Relaxed surfaces of DyPdGa2 (Cmcm)

Miller indices refer to the conventional cell with roughly a = 4.4 Å, b = 10.1 Å, c = 6.6 Å. A slab's termination, or an adsorbate's site, needn't be the most stable one. Unless it was free, the lattice is the bulk crystal's, which may come from another functional.

A (010) slab (4 Dy, 8 Ga and 4 Pd atoms), relaxed in RPBE:
16
Lattice="4.4689 0 0 0 6.7114 0 0 0 23.81" pbc="T T F"
Dy 0 5.034 7.872
Ga 2.234 0.37 8.071
Ga 2.234 2.986 8.071
Pd 0 1.678 8.8
Pd 2.234 5.034 9.929
Ga 0 3.686 10.591
Ga 0 6.381 10.591
Dy 2.234 1.678 11.05
Dy 2.234 5.034 12.76
Ga 0 0.331 13.219
Ga 0 3.025 13.219
Pd 2.234 1.678 13.881
Pd 0 5.034 15.01
Ga 2.234 3.726 15.738
Ga 2.234 6.341 15.738
Dy 0 1.678 15.938

A (010) slab with C added as an adsorbate (1 C, 8 Dy, 16 Ga and 8 Pd atoms), relaxed in RPBE with the first 16 atoms held:
33
Lattice="4.4689 6.7114 0 -4.4689 6.7114 0 0 0 23.81" pbc="T T F"
Dy 0 5.034 6.622
Dy 0 11.745 6.622
Ga -2.234 7.081 6.821
Ga 2.234 7.081 6.821
Ga -2.234 9.697 6.821
Ga 2.234 9.697 6.821
Pd 0 1.678 7.55
Pd 0 8.389 7.55
Pd -2.234 5.034 8.679
Pd 2.234 5.034 8.679
Ga 0 3.686 9.341
Ga 0 6.381 9.341
Ga 0 10.398 9.341
Ga 0 13.092 9.341
Dy -2.234 8.389 9.8
Dy 2.234 8.389 9.8
Dy -2.235 5.026 11.548
Dy 2.234 5.041 11.548
Ga 0.014 0.338 11.981
Ga 0.014 3.018 11.981
Ga -0.015 7.049 11.981
Ga -0.015 9.73 11.981
Pd -2.235 8.389 12.595
Pd 2.234 8.389 12.611
Pd 0 5.034 13.82
Pd 0 11.745 13.82
Ga 2.235 3.61 14.439
Ga -2.234 6.457 14.439
Ga -2.234 3.832 14.652
Ga 2.235 6.235 14.652
Dy -0.107 1.678 14.763
Dy 0.108 8.389 14.763
C -2.234 8.389 15.133

A (010) slab with CH3 added as an adsorbate (1 C, 8 Dy, 16 Ga, 3 H and 8 Pd atoms), relaxed in RPBE with the first 16 atoms held:
36
Lattice="4.4689 6.7114 0 -4.4689 6.7114 0 0 0 23.81" pbc="T T F"
Dy 0 5.034 6.622
Dy 0 11.745 6.622
Ga -2.234 7.081 6.821
Ga 2.234 7.081 6.821
Ga -2.234 9.697 6.821
Ga 2.234 9.697 6.821
Pd 0 1.678 7.55
Pd 0 8.389 7.55
Pd -2.234 5.034 8.679
Pd 2.234 5.034 8.679
Ga 0 3.686 9.341
Ga 0 6.381 9.341
Ga 0 10.398 9.341
Ga 0 13.092 9.341
Dy -2.234 8.389 9.8
Dy 2.234 8.389 9.8
Dy 2.234 5.039 11.477
Dy -2.235 5.044 11.58
Ga -0.036 0.334 11.955
Ga 0.045 3.013 11.971
Ga 0.036 7.046 11.953
Ga -0.045 9.722 11.967
Pd 2.235 8.425 12.643
Pd -2.235 8.3 12.691
Pd 0.002 5.022 13.759
Pd -0.005 11.727 13.756
Ga 2.233 3.684 14.414
Ga -2.238 6.278 14.469
Ga 2.236 6.317 14.467
Ga -2.232 3.685 14.552
Dy -0.01 1.668 14.702
Dy 0.014 8.383 14.697
C -2.257 7.002 16.484
H -3.134 7.579 16.846
H -1.387 7.586 16.847
H -2.256 6.063 17.054

A (010) slab with CH3 added as an adsorbate (1 C, 8 Dy, 16 Ga, 3 H and 8 Pd atoms), relaxed in RPBE with the first 16 atoms held:
36
Lattice="4.4689 6.7114 0 -4.4689 6.7114 0 0 0 23.81" pbc="T T F"
Dy 0 5.034 6.622
Dy 0 11.745 6.622
Ga -2.234 7.081 6.821
Ga 2.234 7.081 6.821
Ga -2.234 9.697 6.821
Ga 2.234 9.697 6.821
Pd 0 1.678 7.55
Pd 0 8.389 7.55
Pd -2.234 5.034 8.679
Pd 2.234 5.034 8.679
Ga 0 3.686 9.341
Ga 0 6.381 9.341
Ga 0 10.398 9.341
Ga 0 13.092 9.341
Dy -2.234 8.389 9.8
Dy 2.234 8.389 9.8
Dy -2.234 5.034 11.478
Dy 2.234 5.034 11.478
Ga 0 0.354 12.04
Ga 0 3.001 12.04
Ga 0 7.048 11.971
Ga 0 9.731 11.971
Pd -2.229 8.388 12.642
Pd 2.229 8.388 12.642
Pd 0 5.032 13.744
Pd 0 11.745 13.744
Ga -2.238 3.717 14.402
Ga 2.238 3.717 14.402
Ga -2.229 6.346 14.409
Ga 2.229 6.346 14.409
Dy 0 8.387 14.718
Dy 0 1.672 15.119
C 0 1.665 17.474
H 0 0.642 17.893
H -0.885 2.183 17.891
H 0.885 2.183 17.891

A (010) slab (8 Dy, 16 Ga and 8 Pd atoms), relaxed in RPBE with the first 16 atoms held:
32
Lattice="4.4689 6.7114 0 -4.4689 6.7114 0 0 0 23.81" pbc="T T F"
Dy 0 5.034 6.622
Dy 0 11.745 6.622
Ga -2.234 7.081 6.821
Ga 2.234 7.081 6.821
Ga -2.234 9.697 6.821
Ga 2.234 9.697 6.821
Pd 0 1.678 7.55
Pd 0 8.389 7.55
Pd -2.234 5.034 8.679
Pd 2.234 5.034 8.679
Ga 0 3.686 9.341
Ga 0 6.381 9.341
Ga 0 10.398 9.341
Ga 0 13.092 9.341
Dy -2.234 8.389 9.8
Dy 2.234 8.389 9.8
Dy -2.234 5.034 11.504
Dy 2.234 5.034 11.504
Ga 0 0.331 11.971
Ga 0 3.025 11.971
Ga 0 7.042 11.97
Ga 0 9.736 11.97
Pd -2.235 8.389 12.632
Pd 2.235 8.389 12.632
Pd 0 5.034 13.759
Pd 0 11.744 13.759
Ga -2.234 3.725 14.486
Ga 2.234 3.725 14.486
Ga -2.235 6.342 14.486
Ga 2.235 6.342 14.486
Dy 0 1.678 14.689
Dy 0 8.389 14.687
